Relaxed surfaces of OSc2Cd2 (Fd-3m)

Miller indices refer to the conventional cell with roughly a = 9.3 Å. A slab's termination, or an adsorbate's site, needn't be the most stable one. Unless it was free, the lattice is the bulk crystal's, which may come from another functional.

A (111) slab (12 Cd, 6 O and 12 Sc atoms), relaxed in r2SCAN+rVV10 with the first 10 atoms held:
30
Lattice="6.5387 0 0 -3.2694 5.6627 0 0 0 28.9145" pbc="T T F"
Cd 0 1.888 12.789
Cd 3.269 1.888 12.789
Sc -1.635 4.719 12.789
Cd 1.635 4.719 12.789
O -1.635 4.719 14.791
Sc 1.635 0.944 15.458
Cd 4.904 0.944 15.458
Sc 0 3.775 15.458
Sc 3.269 3.775 15.458
O 1.635 2.831 16.126
Sc 4.904 0.944 7.406
Cd 1.635 1.056 7.652
Cd 0.097 3.719 7.652
Cd 3.172 3.719 7.652
O 4.904 0.944 9.354
Sc 3.282 0.007 10.125
Sc 6.526 0.007 10.125
Sc 4.904 2.816 10.125
Cd 1.635 2.831 10.326
O -1.635 4.719 10.767
Cd 3.295 0.015 18.05
Cd 6.514 0.015 18.05
Cd 4.904 2.802 18.05
Sc 1.635 2.831 18.136
O 1.635 2.831 20.277
Cd -1.635 4.719 20.494
Sc -0.086 1.838 20.634
Sc 3.356 1.838 20.634
Sc 1.635 4.819 20.634
O 4.904 0.944 21.485

A (331) slab (20 Cd, 10 O and 20 Sc atoms), relaxed in r2SCAN+rVV10 with the first 19 atoms held:
50
Lattice="6.5387 0 0 3.2694 14.2508 0 0 0 24.7117" pbc="T T F"
Sc 0 0 10.632
Sc 3.269 0 10.632
Cd 1.635 7.125 10.632
Sc 4.904 7.125 10.632
O 8.173 13.126 10.897
Sc 1.635 2.625 11.693
Cd 4.904 2.625 11.693
Cd 3.269 9.751 11.693
Cd 6.539 9.751 11.693
O 4.904 6.375 12.488
Sc 3.269 5.25 12.754
Sc 6.539 5.25 12.754
Cd 4.904 12.376 12.754
Sc 8.173 12.376 12.754
O 1.635 4.125 13.019
Cd 3.269 0.75 13.814
Cd 6.539 0.75 13.814
Sc 4.904 7.875 13.814
Cd 8.173 7.875 13.814
Cd 3.341 13.805 7.722
Cd 6.467 13.805 7.722
Sc 4.904 5.927 7.762
Cd 1.635 6.173 7.841
O 8.173 10.042 8.214
Sc 1.635 2.186 8.529
O 4.904 7.745 8.536
Sc 3.21 8.938 8.634
Sc 6.598 8.938 8.634
Cd 4.904 2.127 8.729
Sc 8.173 11.644 9.419
Cd 4.904 11.551 9.582
Cd 3.25 4.492 9.744
Cd 6.558 4.492 9.744
O 1.635 1.183 10.23
O 8.173 11.649 14.684
Sc 3.277 10.488 14.833
Sc 6.531 10.488 14.833
Cd 4.904 3.463 14.911
Sc 1.635 3.525 15.009
O 4.904 9.347 15.287
Cd 3.283 6.07 15.758
Cd 6.525 6.07 15.758
Cd 4.904 13.121 15.772
Sc 8.173 13.15 16.05
Sc 3.286 1.47 16.689
Sc 6.522 1.47 16.689
Cd 8.173 8.44 16.72
O 1.635 2.547 16.805
Sc 4.904 8.373 16.965
O 4.904 0.47 17.312

A (110) slab (16 Cd, 8 O and 16 Sc atoms), relaxed in r2SCAN+rVV10:
40
Lattice="6.5387 0 0 0 9.2472 0 0 0 27.9774" pbc="T T F"
Sc 1.635 2.613 7.631
Cd 4.904 2.495 7.979
O 1.635 1.114 8.862
O 4.904 8.13 9.021
Sc 3.327 0.013 9.262
Sc 6.481 0.013 9.262
Cd 0.038 4.52 9.33
Cd 3.231 4.52 9.33
Sc 4.904 6.795 10.515
Cd 1.635 6.897 10.611
Sc 1.635 2.25 10.737
Cd 4.904 2.202 11.01
O 1.635 3.436 12.342
O 4.904 5.807 12.303
Sc 3.272 4.63 12.398
Sc 6.536 4.63 12.398
Cd 0.044 9.232 12.38
Cd 3.225 9.232 12.38
Cd 1.635 6.949 13.902
Sc 4.904 6.995 13.915
Cd 4.904 2.325 14.076
Sc 1.635 2.371 14.062
Sc 0.003 0.007 15.579
Sc 3.266 0.007 15.579
Cd 3.313 4.609 15.597
Cd 6.495 4.609 15.597
O 4.904 8.06 15.635
O 1.635 1.183 15.674
Cd 1.635 6.826 16.968
Sc 4.904 6.874 17.241
Cd 4.904 2.274 17.367
Sc 1.635 2.171 17.463
Cd 3.308 9.143 18.647
Cd 6.5 9.143 18.647
Sc 0.057 4.636 18.716
Sc 3.212 4.636 18.716
O 1.635 3.506 18.957
O 4.904 5.737 19.115
Cd 1.635 7.119 19.999
Sc 4.904 7.237 20.346

A (211) slab (24 Cd, 12 O and 24 Sc atoms), relaxed in r2SCAN+rVV10:
60
Lattice="6.5387 0 0 0 16.0165 0 0 0 26.2254" pbc="T T F"
Sc 6.061 0.049 8.05
Cd 2.96 7.372 8.132
O 1.617 11.403 8.318
O 1.274 15.348 8.257
Sc 4.966 4.988 8.458
Sc 1.635 13.384 8.548
Cd 1.739 4.789 8.66
Cd 4.864 13.297 8.848
Sc 3.202 10.597 9.207
Sc 0.099 10.762 9.42
Cd 0.062 2.607 9.505
Cd 3.601 2.528 9.61
Sc 1.833 0.038 10.133
O 4.906 9.971 10.139
O 4.986 5.955 10.161
Sc 4.917 7.978 10.402
Cd 1.565 8.1 10.531
Cd 4.85 15.841 10.603
Sc 0.098 5.36 11.23
Sc 3.402 5.29 11.335
Cd 0.087 13.311 11.307
Cd 3.17 13.324 11.289
O 1.676 0.618 12.073
Sc 4.849 10.72 12.076
Sc 1.662 2.635 12.186
O 1.705 4.673 12.234
Cd 1.671 10.667 12.168
Cd 4.987 2.702 12.277
Sc 0.008 15.984 13.03
Cd 0.003 8 13.13
Cd 3.272 8.016 13.096
Sc 3.277 0.033 13.195
Cd 1.717 13.314 13.949
O 4.975 11.344 13.991
Sc 4.932 13.381 14.039
Sc 1.58 5.296 14.15
Cd 4.94 5.349 14.058
O 4.946 15.398 14.153
Cd 3.356 2.705 14.918
Cd 6.439 2.693 14.937
Sc 0.133 10.727 14.89
Sc 3.367 10.657 14.995
Cd 1.581 0.176 15.622
Cd 4.834 7.916 15.695
Sc 1.648 8.038 15.823
O 1.637 6.045 16.086
O 1.716 10.062 16.064
Sc 5.102 15.978 16.092
Cd 0.332 13.489 16.616
Cd 3.331 13.409 16.721
Sc 3.368 5.255 16.805
Sc 6.471 5.419 17.019
Cd 1.595 2.72 17.378
Cd 5.009 11.228 17.565
Sc 4.905 2.633 17.677
Sc 1.696 11.028 17.767
O 4.886 4.613 17.907
O 4.543 0.668 17.968
Cd 6.23 8.645 18.093
Sc 2.791 15.968 18.176
